Relaxed structures: Cmc21 Si2N2O(100) on C2/c SrGa4O7(100)

2 cells of Si2N2O(100) on 1 of SrGa4O7(100), with [010] along [001]; the film is strained by +3.9% and −5.0% in the plane and −0.2% along its normal. The learned potential PET-MAD placed the film on the substrate, for up to three pairs of terminations. DFT then relaxed up to 6 Å on each side of the interface, with the rest of the substrate held and the rest of the film rigid, and the same atoms of each slab alone.

The interface (24 Ga, 40 N, 62 O, 40 Si and 6 Sr atoms), relaxed in r2SCAN+rVV10:
172
Lattice="5.7054 0 0 0 9.2136 0 0 0 53.76" pbc="T T F"
O 3.527 9.06 6.576
Sr 4.581 6.844 6.989
O 5.555 2.338 7.543
O 3.481 4.676 7.487
Ga 4.614 0.867 7.683
O 0.439 5.246 7.739
Ga 2.163 8.857 7.885
Ga 4.971 3.895 8.203
O 0.29 8.779 8.338
Ga 2.101 5.417 8.386
O 2.631 7.177 8.368
O 3.082 0.997 8.802
O 4.805 3.959 10.111
O 1.937 4.927 10.162
Ga 0.311 8.374 10.296
Ga 3.169 0.825 10.615
O 5.331 6.785 10.855
Ga 0.287 5.108 11.023
O 4.846 0.33 11.102
Ga 3.206 3.977 11.1
O 1.915 8.768 11.085
O 2.66 2.317 11.473
Sr 0.634 1.728 12.613
O 0.634 4.276 12.613
O 3.487 4.937 12.613
Sr 3.487 7.485 12.613
O 2.158 0.436 14.12
O 5.011 8.777 14.12
O 4.531 2.369 14.177
Ga 3.885 4.05 14.16
Ga 1.033 5.164 14.16
O 1.678 6.844 14.177
Ga 3.818 0.814 14.793
Ga 0.966 8.399 14.793
O 2.22 4.017 15.055
O 5.073 5.197 15.055
O 3.724 0.59 16.65
O 0.871 8.624 16.65
Ga 2.125 3.793 16.912
Ga 4.978 5.421 16.912
Ga 2.058 0.557 17.545
O 1.413 2.237 17.529
O 4.265 6.976 17.529
Ga 4.911 8.657 17.545
O 3.785 4.17 17.585
O 0.933 5.043 17.585
O 5.309 0.331 19.092
Sr 5.309 2.879 19.092
Sr 2.457 6.335 19.092
O 2.457 8.883 19.092
O 3.348 2.264 20.325
O 1.194 4.316 20.434
O 4.109 4.981 20.409
Ga 2.772 0.608 20.612
Ga 5.626 8.735 20.705
O 0.601 7.076 20.919
Ga 2.83 3.828 21.061
Ga 5.659 5.408 21.242
O 1.183 0.62 21.643
O 3.997 8.898 21.629
O 2.814 3.758 22.868
O 3.188 6.465 22.953
O 5.687 4.875 23.075
Ga 3.892 8.082 23.335
Ga 1.009 0.698 23.497
Ga 1.24 3.716 23.841
O 5.463 8.709 23.923
Ga 3.921 4.91 23.96
Sr 1.143 6.843 24.29
O 1.033 2.116 24.509
O 2.492 9.021 24.548
O 4.446 3.344 25.038
O 4.567 6.464 25.05
O 2.169 4.838 25.105
Si 2.59 9.176 26.264
Si 4.245 2.441 26.36
N 4.123 0.701 26.621
Si 4.196 6.753 26.591
Si 2.467 4.539 26.699
N 2.635 7.526 26.774
N 2.671 2.905 26.953
N 1.254 0.597 27.202
N 3.936 5.222 27.223
N 5.498 7.571 27.365
N 5.52 2.884 27.483
N 1.137 5.266 27.489
Si 5.365 0.029 27.671
Si 1.381 2.199 27.775
Si 1.344 6.927 27.813
Si 5.34 4.519 27.891
O 5.147 0.251 29.297
O 1.704 2.447 29.351
O 5.08 4.884 29.425
O 1.713 7.212 29.361
Si 1.409 2.232 30.926
Si 5.414 4.534 30.926
Si 1.409 6.838 30.926
Si 5.414 9.141 30.926
N 1.269 0.582 31.294
N 5.55 2.884 31.289
N 1.269 5.188 31.294
N 5.55 7.491 31.289
N 4.121 0.582 31.858
N 2.698 2.884 31.864
N 4.121 5.188 31.858
N 2.698 7.491 31.864
Si 4.263 2.231 32.228
Si 2.561 4.534 32.226
Si 4.263 6.838 32.228
Si 2.561 9.141 32.226
O 2.248 0.222 33.791
O 4.586 2.53 33.792
O 2.248 4.829 33.791
O 4.586 7.136 33.792
Si 4.262 2.232 35.356
Si 2.561 4.534 35.356
Si 4.262 6.838 35.356
Si 2.561 9.141 35.356
N 4.122 0.582 35.724
N 2.697 2.884 35.719
N 4.122 5.188 35.724
N 2.697 7.491 35.719
N 1.269 0.582 36.288
N 5.551 2.884 36.294
N 1.269 5.188 36.288
N 5.551 7.491 36.294
Si 1.41 2.231 36.658
Si 5.414 4.534 36.656
Si 1.41 6.838 36.658
Si 5.414 9.141 36.656
O 5.101 0.222 38.221
O 1.734 2.53 38.222
O 5.101 4.829 38.221
O 1.734 7.136 38.222
Si 1.409 2.232 39.786
Si 5.414 4.534 39.786
Si 1.409 6.838 39.786
Si 5.414 9.141 39.786
N 5.55 2.884 40.149
N 5.55 7.491 40.149
N 1.269 0.582 40.154
N 1.269 5.188 40.154
N 4.121 0.582 40.718
N 2.698 2.884 40.724
N 4.121 5.188 40.718
N 2.698 7.491 40.724
Si 4.263 2.231 41.088
Si 2.561 4.534 41.086
Si 4.263 6.838 41.088
Si 2.561 9.141 41.086
O 2.252 0.223 42.649
O 2.252 4.83 42.649
O 4.547 2.556 42.654
O 4.547 7.163 42.654
Si 4.274 2.219 44.222
Si 2.615 4.567 44.214
Si 4.274 6.826 44.222
Si 2.615 9.173 44.214
N 4.159 0.578 44.55
N 2.716 2.914 44.615
N 4.159 5.184 44.55
N 2.716 7.521 44.615
N 1.279 0.579 45.092
Si 1.31 2.204 45.144
N 5.542 2.939 45.131
N 1.279 5.186 45.092
Si 1.31 6.811 45.144
N 5.542 7.546 45.131
Si 5.371 4.588 45.722
Si 5.371 9.194 45.722
O 5.199 0.329 47.19
O 5.199 4.936 47.19

The strained slab of Cmc21 Si2N2O(100) alone (40 N, 20 O and 40 Si atoms), relaxed in r2SCAN+rVV10:
100
Lattice="5.7054 0 0 0 9.2136 0 0 0 35.84" pbc="T T F"
O 4.539 2.636 6.755
O 4.539 7.243 6.755
Si 4.3 2.275 8.207
Si 4.3 6.882 8.207
N 4.113 0.634 8.81
N 2.676 2.874 8.815
Si 2.645 4.498 8.767
N 4.113 5.24 8.81
N 2.677 7.481 8.815
Si 2.645 9.105 8.767
N 1.237 0.605 9.296
N 1.237 5.212 9.296
N 5.502 2.875 9.4
N 5.503 7.482 9.4
Si 1.348 2.256 9.711
Si 5.389 4.52 9.705
Si 1.348 6.863 9.711
Si 5.389 9.127 9.705
O 5.125 0.255 11.275
O 1.733 2.509 11.275
O 5.125 4.862 11.275
O 1.733 7.116 11.275
Si 1.409 2.225 12.839
Si 5.414 4.527 12.839
Si 1.409 6.832 12.839
Si 5.414 9.134 12.839
N 1.269 0.575 13.206
N 5.55 2.877 13.201
N 1.269 5.182 13.206
N 5.55 7.484 13.201
N 4.121 0.575 13.771
N 2.698 2.877 13.777
N 4.121 5.181 13.771
N 2.698 7.484 13.777
Si 4.263 2.224 14.14
Si 2.561 4.527 14.139
Si 4.263 6.831 14.14
Si 2.561 9.134 14.139
O 2.248 0.215 15.704
O 4.586 2.523 15.704
O 2.248 4.822 15.704
O 4.586 7.13 15.704
Si 4.262 2.225 17.269
Si 2.561 4.527 17.269
Si 4.262 6.832 17.269
Si 2.561 9.134 17.269
N 4.122 0.575 17.636
N 2.697 2.877 17.631
N 4.122 5.182 17.636
N 2.697 7.484 17.631
N 1.269 0.575 18.201
N 5.551 2.877 18.207
N 1.269 5.181 18.201
N 5.551 7.484 18.207
Si 1.41 2.224 18.57
Si 5.414 4.527 18.569
Si 1.41 6.831 18.57
Si 5.414 9.134 18.569
O 5.101 0.215 20.134
O 1.734 2.523 20.134
O 5.101 4.822 20.134
O 1.734 7.13 20.134
Si 1.409 2.225 21.699
Si 5.414 4.527 21.699
Si 1.409 6.832 21.699
Si 5.414 9.134 21.699
N 1.269 0.575 22.066
N 5.55 2.877 22.061
N 1.269 5.182 22.066
N 5.55 7.484 22.061
N 4.121 0.575 22.631
N 2.698 2.877 22.637
N 4.121 5.181 22.631
N 2.698 7.484 22.637
Si 4.263 2.224 23
Si 2.561 4.527 22.999
Si 4.263 6.831 23
Si 2.561 9.134 22.999
O 2.252 0.216 24.562
O 4.547 2.549 24.567
O 2.252 4.823 24.562
O 4.547 7.156 24.567
Si 4.274 2.212 26.134
Si 2.615 4.56 26.126
Si 4.274 6.819 26.134
Si 2.615 9.167 26.126
N 4.159 0.571 26.463
N 2.716 2.907 26.527
N 4.159 5.178 26.463
N 2.716 7.514 26.527
N 1.279 0.572 27.004
N 5.542 2.933 27.044
N 1.279 5.179 27.004
N 5.542 7.539 27.044
Si 1.31 2.197 27.057
Si 1.31 6.804 27.057
Si 5.371 4.581 27.635
Si 5.371 9.188 27.635
O 5.199 0.322 29.102
O 5.199 4.929 29.102

The interface (24 Ga, 40 N, 62 O, 40 Si and 6 Sr atoms), relaxed in r2SCAN+rVV10:
172
Lattice="5.7054 0 0 0 9.2136 0 0 0 53.76" pbc="T T F"
O 1.143 0.015 6.532
O 3.999 9.194 6.528
Sr 2.345 2.214 6.862
Sr 5.206 6.998 6.862
Ga 5.364 0.55 7.633
Ga 2.516 8.66 7.625
O 0.07 2.299 7.817
O 3.418 4.145 7.788
O 0.568 5.059 7.783
O 2.922 6.909 7.809
Ga 5.085 3.833 8.485
Ga 2.232 5.376 8.484
O 3.035 0.829 8.769
O 0.172 8.378 8.774
O 4.872 4.059 10.315
O 2.019 5.159 10.314
Ga 3.149 0.813 10.598
Ga 0.296 8.399 10.6
Ga 3.211 4.026 11.244
Ga 0.359 5.19 11.245
O 4.816 0.436 11.28
O 2.521 2.38 11.296
O 5.373 6.834 11.302
O 1.963 8.777 11.28
Sr 0.634 1.728 12.787
O 0.634 4.276 12.787
O 3.487 4.937 12.787
Sr 3.487 7.485 12.787
O 2.158 0.436 14.293
O 4.531 2.369 14.35
Ga 3.885 4.05 14.333
Ga 1.033 5.164 14.333
O 1.678 6.844 14.35
O 5.011 8.777 14.293
Ga 3.818 0.814 14.967
Ga 0.966 8.399 14.967
O 2.22 4.017 15.228
O 5.073 5.197 15.228
O 3.724 0.59 16.823
O 0.871 8.624 16.823
Ga 2.125 3.793 17.085
Ga 4.978 5.421 17.085
Ga 2.058 0.557 17.718
O 1.413 2.237 17.702
O 4.265 6.976 17.702
Ga 4.911 8.657 17.718
O 3.785 4.17 17.758
O 0.933 5.043 17.758
O 5.309 0.331 19.265
Sr 5.309 2.879 19.265
Sr 2.457 6.335 19.265
O 2.457 8.883 19.265
O 0.311 6.993 20.522
Ga 3.041 0.705 20.625
O 3.493 2.453 20.646
O 0.863 4.247 20.761
Ga 0.133 8.758 20.974
O 3.589 5.24 21.064
Ga 2.501 3.77 21.344
Ga 5.382 5.542 21.372
O 1.389 0.986 21.468
O 4.08 9.077 21.924
O 0.63 8.286 22.964
O 5.179 4.83 23.11
O 2.211 3.534 23.235
Ga 1.62 0.564 23.29
Ga 4.764 9.107 23.673
Ga 0.404 3.359 23.779
O 0.119 1.55 23.868
Ga 3.556 4.624 23.998
O 2.822 0.797 24.684
O 2.484 5.634 25.014
O 4.623 7.878 24.966
O 4.707 3.559 25.103
Si 2.765 0.689 26.36
Si 4.421 7.63 26.522
Si 4.417 3.063 26.637
Si 2.731 5.377 26.597
N 4.282 1.395 26.87
N 2.856 3.709 26.941
N 2.859 8.299 26.907
N 4.301 5.994 26.969
N 1.425 1.396 27.249
N 1.439 6.006 27.521
N 0.012 8.293 27.47
N 0.019 3.678 27.569
Si 5.593 0.731 27.783
Si 1.585 2.994 27.831
Si 1.577 7.669 27.848
Si 5.596 5.349 27.882
O 5.376 1.044 29.374
O 1.955 3.232 29.393
O 5.276 5.665 29.433
O 1.923 7.963 29.409
Si 5.625 0.708 30.964
Si 1.621 3.012 30.964
Si 5.625 5.315 30.964
Si 1.621 7.619 30.964
N 1.481 1.362 31.332
N 0.056 3.665 31.327
N 1.481 5.969 31.332
N 0.056 8.271 31.327
N 4.333 1.362 31.896
N 2.909 3.665 31.902
N 4.333 5.969 31.896
N 2.909 8.272 31.902
Si 2.772 0.708 32.264
Si 4.474 3.012 32.266
Si 2.772 5.315 32.264
Si 4.474 7.618 32.266
O 2.46 1.003 33.83
O 4.798 3.31 33.83
O 2.46 5.61 33.83
O 4.798 7.917 33.83
Si 2.773 0.708 35.394
Si 4.474 3.012 35.394
Si 2.773 5.315 35.394
Si 4.474 7.619 35.394
N 4.333 1.362 35.762
N 2.909 3.665 35.757
N 4.333 5.969 35.762
N 2.909 8.271 35.757
N 1.48 1.362 36.327
N 0.057 3.665 36.332
N 1.48 5.969 36.327
N 0.057 8.272 36.332
Si 5.625 0.708 36.694
Si 1.621 3.012 36.696
Si 5.625 5.315 36.694
Si 1.621 7.618 36.696
O 5.312 1.003 38.26
O 1.945 3.31 38.26
O 5.312 5.61 38.26
O 1.945 7.917 38.26
Si 5.625 0.708 39.824
Si 1.621 3.012 39.824
Si 5.625 5.315 39.824
Si 1.621 7.619 39.824
N 1.481 1.362 40.192
N 0.056 3.665 40.187
N 1.481 5.969 40.192
N 0.056 8.271 40.187
N 4.333 1.362 40.757
N 2.909 3.665 40.762
N 4.333 5.969 40.757
N 2.909 8.272 40.762
Si 2.772 0.708 41.124
Si 4.474 3.012 41.126
Si 2.772 5.315 41.124
Si 4.474 7.618 41.126
O 2.464 1.004 42.687
O 4.758 3.337 42.692
O 2.464 5.61 42.687
O 4.758 7.944 42.692
Si 2.826 0.741 44.252
Si 4.485 3 44.26
Si 2.826 5.347 44.252
Si 4.485 7.606 44.26
N 4.371 1.358 44.588
N 4.371 5.965 44.588
N 2.927 3.695 44.653
N 2.927 8.301 44.653
N 1.49 1.36 45.13
N 1.49 5.967 45.13
Si 1.522 2.985 45.182
N 0.048 3.72 45.169
Si 1.522 7.592 45.182
N 0.048 8.327 45.169
Si 5.582 0.762 45.76
Si 5.582 5.369 45.76
O 5.41 1.11 47.228
O 5.41 5.716 47.228

The interface (24 Ga, 40 N, 62 O, 40 Si and 6 Sr atoms), relaxed in r2SCAN+rVV10:
172
Lattice="5.7054 0 0 0 9.2136 0 0 0 56" pbc="T T F"
O 0.101 2.449 7.554
O 3.186 3.858 7.784
O 2.958 6.832 7.77
O 0.336 5.387 7.88
Ga 5.174 0.917 7.958
Ga 4.935 4.009 8.087
Ga 2.103 5.235 8.12
Ga 2.339 8.292 8.429
O 0.485 8.691 8.432
O 3.442 0.593 8.462
O 4.875 3.921 10.087
O 2.029 5.194 10.098
Ga 3.274 0.928 10.318
Ga 0.274 8.289 10.277
O 2.144 8.602 10.483
Ga 3.219 4.06 10.914
Ga 0.358 5.1 10.882
O 4.919 0.42 10.953
O 2.547 2.344 11.089
O 5.399 6.805 11.064
Sr 0.634 1.728 12.506
O 0.634 4.276 12.506
O 3.487 4.937 12.506
Sr 3.487 7.485 12.506
O 2.158 0.436 14.012
O 5.011 8.777 14.012
O 4.531 2.369 14.069
Ga 3.885 4.05 14.052
Ga 1.033 5.164 14.052
O 1.678 6.844 14.069
Ga 3.818 0.814 14.686
Ga 0.966 8.399 14.686
O 2.22 4.017 14.947
O 5.073 5.197 14.947
O 3.724 0.59 16.542
O 0.871 8.624 16.542
Ga 2.125 3.793 16.804
Ga 4.978 5.421 16.804
Ga 2.058 0.557 17.437
O 1.413 2.237 17.421
O 4.265 6.976 17.421
Ga 4.911 8.657 17.437
O 3.785 4.17 17.477
O 0.933 5.043 17.477
O 5.309 0.331 18.984
Sr 5.309 2.879 18.984
Sr 2.457 6.335 18.984
O 2.457 8.883 18.984
Ga 2.812 0.608 20.492
O 4.126 5.01 20.519
Ga 5.69 8.616 20.491
O 3.527 2.243 20.553
O 1.233 4.204 20.653
O 0.684 6.978 20.726
O 1.107 0.67 21.312
Ga 2.921 3.825 21.255
O 4.002 8.641 21.297
Ga 0 5.391 21.38
Ga 0.965 0.776 23.15
O 3.044 3.714 23.117
Ga 3.827 8.205 23.077
O 5.691 5.146 23.273
O 3.252 6.558 23.313
O 2.5 0.063 23.756
O 5.352 8.89 23.844
O 0.541 2.37 23.903
Ga 1.334 3.983 24.017
Ga 3.883 5.182 24.32
Sr 3.97 1.811 24.432
Sr 1.185 7.095 24.788
O 2.232 4.968 25.228
O 5.038 5.186 25.914
O 2.768 2.471 26.222
O 2.95 7.716 26.214
Si 4.89 4.87 27.497
Si 3.185 2.555 27.713
Si 3.191 7.189 27.658
N 4.79 3.222 27.992
N 3.393 5.548 28.099
N 4.814 7.804 28.142
Si 4.827 0.206 28.302
N 3.374 0.938 28.33
N 0.524 5.487 28.495
N 0.525 0.978 28.667
N 1.957 3.222 28.746
N 1.932 7.794 28.763
Si 0.356 2.676 29.015
Si 2.093 4.885 28.992
Si 0.391 7.069 29.045
Si 2.026 0.223 29.098
O 2.286 0.59 30.64
O 5.656 2.854 30.588
O 2.249 5.207 30.597
O 5.67 7.405 30.587
Si 1.963 0.245 32.167
Si 0.262 2.55 32.167
Si 1.963 4.852 32.167
Si 0.262 7.157 32.167
N 0.402 0.9 32.534
N 1.827 3.202 32.529
N 0.402 5.507 32.534
N 1.827 7.809 32.529
N 3.255 0.9 33.099
N 4.679 3.202 33.105
N 3.255 5.506 33.099
N 4.679 7.809 33.105
Si 4.816 0.245 33.467
Si 3.114 2.549 33.468
Si 4.816 4.852 33.467
Si 3.114 7.156 33.468
O 5.128 0.54 35.032
O 2.79 2.848 35.033
O 5.128 5.147 35.032
O 2.79 7.455 35.033
Si 4.815 0.245 36.597
Si 3.115 2.55 36.597
Si 4.815 4.852 36.597
Si 3.115 7.157 36.597
N 3.255 0.9 36.964
N 4.679 3.202 36.96
N 3.255 5.507 36.964
N 4.679 7.809 36.96
N 0.403 0.9 37.529
N 1.826 3.202 37.535
N 0.403 5.506 37.529
N 1.826 7.809 37.535
Si 1.963 0.245 37.897
Si 0.262 2.549 37.898
Si 1.963 4.852 37.897
Si 0.262 7.156 37.898
O 2.276 0.54 39.462
O 5.643 2.848 39.463
O 2.276 5.147 39.462
O 5.643 7.455 39.463
Si 1.963 0.245 41.027
Si 0.262 2.55 41.027
Si 1.963 4.852 41.027
Si 0.262 7.157 41.027
N 0.402 0.9 41.394
N 1.827 3.202 41.39
N 0.402 5.507 41.394
N 1.827 7.809 41.39
N 3.255 0.9 41.959
N 4.679 3.202 41.965
N 3.255 5.506 41.959
N 4.679 7.809 41.965
Si 4.816 0.245 42.327
Si 3.114 2.549 42.329
Si 4.816 4.852 42.327
Si 3.114 7.156 42.329
O 5.125 0.541 43.89
O 2.83 2.874 43.895
O 5.125 5.148 43.89
O 2.83 7.481 43.895
Si 4.762 0.278 45.454
Si 3.103 2.537 45.463
Si 4.762 4.885 45.454
Si 3.103 7.144 45.463
N 3.217 0.896 45.791
N 3.217 5.503 45.791
N 4.661 3.232 45.855
N 4.661 7.839 45.855
N 0.392 0.897 46.332
N 0.392 5.504 46.332
Si 0.361 2.522 46.385
N 1.835 3.257 46.372
Si 0.361 7.129 46.385
N 1.835 7.864 46.372
Si 2.006 0.299 46.963
Si 2.006 4.906 46.963
O 2.178 0.647 48.43
O 2.178 5.254 48.43
